Relaxed structures from a DFT study of a free-standing 1.17 nm thick (110) film of Au (Fm-3m); 8 atomic layers

They can include metastable forms, forms that only their symmetry keeps from distorting, and reference structures, such as a clean host or a free molecule. Many lattices were held, and may come from another functional.

A film (8 Au atoms), relaxed in PBEsol:
8
Lattice="2.9184 0 0 0 4.1272 0 0 0 25.2" pbc="T T F"
Au 1.459 2.064 7.736
Au 0 0 8.947
Au 1.459 2.064 10.504
Au 0 0 11.862
Au 1.459 2.064 13.338
Au 0 0 14.696
Au 1.459 2.064 16.253
Au 0 0 17.464

A film (8 Au atoms), relaxed in r2SCAN:
8
Lattice="2.9184 0 0 0 4.1272 0 0 0 25.2" pbc="T T F"
Au 1.459 2.064 7.598
Au 0 0 8.85
Au 1.459 2.064 10.445
Au 0 0 11.844
Au 1.459 2.064 13.356
Au 0 0 14.755
Au 1.459 2.064 16.35
Au 0 0 17.602
